Relaxed crystal structures

CaAu11Al (C2/m), relaxed in r2SCAN:
{"group": "C2/m", "cell": {"a": 5.524, "b": 13.277, "c": 7.076, "beta": 110.07}, "sites": [["Ca", "2a", 0, 0, 0], ["Au", "2c", 0, 0, 0.5], ["Au", "4e", 0.25, 0.25, 0], ["Au", "8j", 0.0842, 0.3949, 0.22], ["Au", "8j", 0.1685, 0.1699, 0.3496], ["Al", "2d", 0, 0.5, 0.5]]}

Pr3Au5In (Amm2), relaxed in r2SCAN:
{"group": "Amm2", "cell": {"a": 3.927, "b": 13.865, "c": 7.85}, "sites": [["Pr", "2a", 0, 0, 0], ["Pr", "4d", 0, 0.2073, 0.4422], ["Au", "2a", 0, 0, 0.6161], ["Au", "4e", 0.5, 0.14, 0.7633], ["Au", "4e", 0.5, 0.1587, 0.1404], ["In", "2b", 0.5, 0, 0.371]]}

Au2ZnAl (P4mm), relaxed in r2SCAN:
{"group": "P4mm", "cell": {"a": 3.504, "c": 5.341}, "sites": [["Au", "1a", 0, 0, 0], ["Au", "1b", 0.5, 0.5, 0.3267], ["Zn", "1a", 0, 0, 0.5117], ["Al", "1b", 0.5, 0.5, 0.8123]]}

Au2ZnAl (Fm-3m), relaxed in r2SCAN:
{"group": "Fm-3m", "cell": {"a": 6.323}, "sites": [["Au", "8c", 0.25, 0.25, 0.25], ["Zn", "4b", 0.5, 0.5, 0.5], ["Al", "4a", 0, 0, 0]]}

K2Au3Pb (Pmma), relaxed in r2SCAN:
{"group": "Pmma", "cell": {"a": 5.763, "b": 6.743, "c": 8.887}, "sites": [["K", "2e", 0.25, 0, 0.3637], ["K", "2f", 0.25, 0.5, 0.1282], ["Au", "2a", 0, 0, 0], ["Au", "4k", 0.25, 0.2084, 0.7841], ["Pb", "2f", 0.25, 0.5, 0.5725]]}

Pr3Au5In (Pmn21), relaxed in r2SCAN:
{"group": "Pmn2_1", "cell": {"a": 4.701, "b": 7.26, "c": 25.07}, "sites": [["Pr", "2a", 0, 0.2258, 0.18], ["Pr", "2a", 0, 0.2796, 0.517], ["Pr", "2a", 0, 0.2648, 0.8404], ["Pr", "2a", 0, 0.7201, 0.1623], ["Pr", "2a", 0, 0.7632, 0.4848], ["Pr", "2a", 0, 0.7813, 0.8196], ["In", "2a", 0, 0.0326, 0.0574], ["Au", "2a", 0, 0.027, 0.3874], ["Au", "2a", 0, 0.0524, 0.7202], ["Au", "2a", 0, 0.4415, 0.0544], ["In", "2a", 0, 0.4279, 0.3912], ["Au", "2a", 0, 0.4976, 0.7237], ["Au", "2a", 0, 0.942, 0.2787], ["Au", "2a", 0, 0.9952, 0.6114], ["Au", "2a", 0, 0.9536, 0.9485], ["Au", "2a", 0, 0.5005, 0.2828], ["Au", "2a", 0, 0.5633, 0.6143], ["Au", "2a", 0, 0.5219, 0.9446]]}
